Relaxed crystal structures

LuOF (R-3m), relaxed in r2SCAN+rVV10:
{"group": "R-3m", "cell": {"a": 3.712, "c": 18.482}, "sites": [["Lu", "6c", 0, 0, 0.2413], ["O", "6c", 0, 0, 0.1209], ["F", "6c", 0, 0, 0.369]]}

LuOF (F-43m), relaxed in r2SCAN+rVV10:
{"group": "F-43m", "cell": {"a": 5.266}, "sites": [["Lu", "4a", 0, 0, 0], ["O", "4c", 0.25, 0.25, 0.25], ["F", "4d", 0.75, 0.75, 0.75]]}

LuOF (P4/nmm), relaxed in r2SCAN+rVV10:
{"group": "P4/nmm", "origin": 2, "cell": {"a": 3.801, "c": 5.32}, "sites": [["Lu", "2c", 0.25, 0.25, 0.195], ["F", "2c", 0.25, 0.25, 0.5967], ["O", "2a", 0.75, 0.25, 0]]}

LaOF (P4/nmm), relaxed in r2SCAN+rVV10:
{"group": "P4/nmm", "origin": 2, "cell": {"a": 3.952, "c": 6.017}, "sites": [["La", "2c", 0.25, 0.25, 0.2095], ["F", "2c", 0.25, 0.25, 0.6171], ["O", "2a", 0.75, 0.25, 0]]}
